Relaxed structures from a DFT study of gaseous ZrF4(OMe2); name: (dimethyl ether)tetrafluorozirconium

They can include metastable forms and fragments. An ion may have rearranged or come apart. Learned potentials proposed many of the starting structures.

The neutral form of ZrF4(OMe2) (2 C, 4 F, 6 H, 1 O and 1 Zr atoms, singlet), relaxed in ωB97X-D3(BJ):
14
pbc="F F F"
Zr -0.401 -1.766 0.634
F 0.397 -1.161 2.275
F -0.617 -3.619 1.048
F -2.225 -1.316 0.229
F 0.777 -1.902 -0.878
C -0.704 0.986 -1.098
O -0.134 0.519 0.13
C 1.133 1.126 0.407
H -0.818 2.081 -1.056
H -0.058 0.706 -1.946
H -1.69 0.516 -1.199
H 1.014 2.221 0.444
H 1.863 0.854 -0.373
H 1.464 0.756 1.385

The cation of ZrF4(OMe2) (2 C, 4 F, 6 H, 1 O and 1 Zr atoms, charge +1, doublet), relaxed in ωB97X-D3(BJ):
14
pbc="F F F"
Zr -0.516 -2.703 -0.692
F 0.691 -1.891 0.569
F 0.414 -3.691 -1.993
F -1.849 -3.687 0.197
F -1.236 -1.081 -1.431
C -0.461 1.818 -0.531
O -0.274 1.342 0.778
C 1.014 1.133 1.301
H -1.303 2.532 -0.486
H 0.461 2.223 -0.967
H -0.847 0.932 -1.095
H 0.963 1.375 2.376
H 1.787 1.674 0.739
H 1.156 0.024 1.235

The anion of ZrF4(OMe2) (2 C, 4 F, 6 H, 1 O and 1 Zr atoms, charge -1, doublet), relaxed in ωB97X-D3(BJ):
14
pbc="F F F"
Zr -1.996 -0.072 -0.394
F -0.859 1.502 -0.996
F -3.924 -0.511 -0.571
F -2.129 0.528 1.516
F -1.396 -1.296 -1.865
C 0.893 0.502 1.284
O 0.457 -0.476 0.352
C 1.333 -0.583 -0.759
H 0.15 0.53 2.091
H 0.938 1.495 0.804
H 1.889 0.228 1.683
H 2.342 -0.891 -0.42
H 0.907 -1.337 -1.432
H 1.393 0.381 -1.294

The neutral form of ZrF3(OMe2) (2 C, 3 F, 6 H, 1 O and 1 Zr atoms, doublet), relaxed in ωB97X-D3(BJ):
13
pbc="F F F"
Zr 1.314 0.118 1.631
F 2.385 -1.037 0.49
F 0.703 1.966 1.63
F 1.822 -0.29 3.44
C -1.197 0.924 -0.416
O -0.069 0.055 -0.252
C -0.128 -1.081 -1.125
H -2.125 0.388 -0.155
H -1.05 1.782 0.249
H -1.246 1.263 -1.463
H -0.181 -0.735 -2.169
H 0.788 -1.662 -0.971
H -1.016 -1.69 -0.889

The cation of ZrF3(OMe2) (2 C, 3 F, 6 H, 1 O and 1 Zr atoms, charge +1, singlet), relaxed in ωB97X-D3(BJ):
13
pbc="F F F"
Zr 1.137 1.072 1.117
F 2.674 0.035 1.371
F 1.416 2.646 0.148
F 0.125 1.373 2.661
C -1.438 0.313 -0.445
O -0.088 -0.137 -0.108
C 0.289 -1.424 -0.698
H -2.157 -0.431 -0.079
H -1.603 1.276 0.061
H -1.504 0.442 -1.534
H 0.249 -1.328 -1.792
H 1.311 -1.648 -0.365
H -0.412 -2.188 -0.336

The anion of ZrF3(OMe2) (2 C, 3 F, 6 H, 1 O and 1 Zr atoms, charge -1, singlet), relaxed in ωB97X-D3(BJ):
13
pbc="F F F"
Zr 1.393 0.133 1.678
F 1.923 -1.567 0.775
F 0.245 1.749 1.905
F 2.649 0.268 3.165
C -1.191 0.93 -0.444
O -0.168 -0.023 -0.184
C -0.136 -1.055 -1.161
H -2.178 0.431 -0.441
H -1.14 1.682 0.351
H -1.024 1.402 -1.43
H 0.051 -0.622 -2.161
H 0.676 -1.736 -0.883
H -1.102 -1.593 -1.171
